Relaxed point defects in GeS2 (I-42d)

Each is one defect in a periodic cell, named by the atoms that it adds and removes. Nearby atoms may have rearranged, and its site needn't be the most stable one. Unless it was free, the lattice is the bulk crystal's, which may come from another functional.

One interstitial Zn atom (Ge16S32Zn, charge +2), loosely relaxed in r2SCAN:
49
Lattice="-11.3525 0 0 0 -11.3525 0 -5.6762 -5.6762 9.018" pbc="T T T"
Zn -2.8 -2.855 0.036
Ge -5.646 -11.38 0.069
Ge -11.301 -5.684 0.062
S -10.036 -10.002 1.148
S -4.298 -9.974 1.123
S -6.9 -7.07 1.137
S -1.289 -7.103 1.113
S -10.018 -4.234 1.144
S -6.927 -1.488 1.142
S -4.314 -4.279 1.237
S -1.294 -1.459 1.237
Ge -11.323 -8.525 2.241
Ge -5.607 -8.531 2.24
Ge -11.306 -2.925 2.382
Ge -5.638 -2.799 2.378
S -7.045 -9.842 3.329
S -9.874 -7.208 3.313
S -9.908 -12.909 3.428
S -4.163 -12.883 3.44
S -12.712 -9.824 3.388
S -4.191 -7.238 3.368
S -7.029 -4.16 3.438
S -12.763 -4.201 3.451
Ge -8.468 -8.527 4.423
Ge -8.47 -14.206 4.537
Ge -14.146 -8.539 4.513
Ge -14.145 -14.217 4.615
S -7.16 -12.766 5.632
S -4.093 -9.969 5.629
S -9.801 -9.914 5.577
S -7.135 -7.155 5.597
S -9.776 -4.297 5.638
S -12.822 -12.81 5.716
S -12.852 -7.139 5.665
S -4.12 -4.286 5.699
Ge -8.525 -11.355 6.67
Ge -8.41 -5.702 6.677
Ge -14.138 -11.351 6.777
Ge -14.159 -5.73 6.782
S -7.042 -10.034 7.808
S -9.885 -7.028 7.822
S -12.691 -15.797 7.888
S -7.094 -15.767 7.916
S -15.603 -12.627 7.893
S -9.836 -12.646 7.904
S -12.705 -10.03 7.895
S -15.59 -7.034 7.917
Ge -11.308 -11.374 8.969
Ge -16.99 -5.693 8.989

One interstitial Zn atom (Ge16S32Zn), loosely relaxed in r2SCAN:
49
Lattice="-11.3525 0 0 0 -11.3525 0 -5.6762 -5.6762 9.018" pbc="T T T"
Ge -11.372 -11.407 0.103
Ge -11.076 -5.736 0.106
S -4.495 -4.223 0.895
S -7.015 -1.429 0.941
S -1.166 -7.169 1.036
S -4.398 -9.954 1.055
S -7.007 -7.101 1.056
Zn -1.502 -3.529 1.08
S -10.017 -9.98 1.166
S -10.239 -4.108 1.286
S -1.252 -1.283 1.52
Ge -5.741 -2.82 2.11
Ge -5.688 -8.521 2.178
Ge -11.289 -8.535 2.287
S -2.028 -4.532 3.093
Ge -11.197 -2.606 3.203
S -4.331 -12.939 3.291
S -9.341 -12.565 3.341
S -7.093 -9.811 3.338
S -4.25 -7.216 3.269
S -12.739 -9.79 3.412
S -9.906 -7.2 3.419
S -7.009 -4.11 3.381
Ge -3.062 -3.084 4.36
Ge -8.447 -8.486 4.513
Ge -2.885 -8.516 4.462
Ge -8.251 -14.021 4.553
S -12.946 -13.018 5.387
S -4.164 -10.053 5.469
S -7.141 -7.048 5.605
S -9.666 -4.103 5.591
S -9.714 -9.879 5.721
S -13.008 -7.117 5.679
S -4.331 -4.267 5.772
S -6.981 -12.753 5.893
Ge -14.16 -11.479 6.533
Ge -8.455 -5.615 6.718
Ge -8.445 -11.35 6.804
Ge -14.32 -5.695 6.794
S -12.74 -10.147 7.6
S -12.814 -15.731 7.806
S -9.923 -6.931 7.752
S -15.437 -12.71 7.864
S -9.867 -12.678 7.878
S -6.904 -10.095 7.949
S -7.053 -15.748 7.963
S -15.639 -7.044 7.999
Ge -11.415 -11.409 8.861
Ge -11.367 -5.67 8.901

One interstitial Zn atom (Ge16S32Zn, charge +1, atomic moments summing to 0.7 μB), relaxed in r2SCAN:
49
Lattice="-11.3525 0 0 0 -11.3525 0 -5.6762 -5.6762 9.018" pbc="T T T"
S -1.332 -7.055 0.94
S -10.142 -9.852 0.993
S -4.338 -4.292 1
S -6.892 -1.514 1.035
S -7.009 -7.136 1.1
S -10.046 -4.289 1.069
S -1.326 -1.421 1.074
S -4.378 -9.968 1.186
Ge -11.305 -2.799 2.139
Ge -11.4 -8.5 2.218
Zn -2.744 -5.622 2.244
Ge -5.623 -2.846 2.256
Ge -5.786 -8.619 2.385
S -7.455 -10.001 3.181
S -9.889 -12.891 3.289
S -4.174 -12.899 3.332
S -12.841 -9.753 3.322
S -10.022 -7.198 3.343
S -7.021 -4.168 3.361
S -12.698 -4.117 3.438
S -4.095 -6.995 3.487
Ge -8.634 -8.615 4.411
Ge -8.486 -2.857 4.441
Ge -14.194 -14.158 4.579
Ge -14.092 -8.389 4.567
S -7.258 -7.195 5.466
S -9.801 -4.297 5.512
S -7.227 -12.769 5.583
S -12.843 -12.733 5.605
S -9.939 -9.944 5.649
S -4.101 -9.842 5.589
S -4.101 -4.241 5.692
S -12.765 -7.08 5.772
Ge -8.51 -5.748 6.626
Ge -8.574 -11.364 6.673
Ge -14.165 -11.292 6.701
Ge -14.127 -5.658 6.826
S -7.115 -15.768 7.743
S -15.623 -12.611 7.767
S -7.144 -10.005 7.769
S -9.908 -6.997 7.807
S -9.887 -12.723 7.868
S -12.716 -10.063 7.866
S -15.592 -6.971 7.883
S -12.744 -15.709 7.965
Ge -5.667 -11.261 8.837
Ge -5.718 -5.672 8.925
Ge -11.391 -11.491 8.956
Ge -11.268 -5.675 9.007
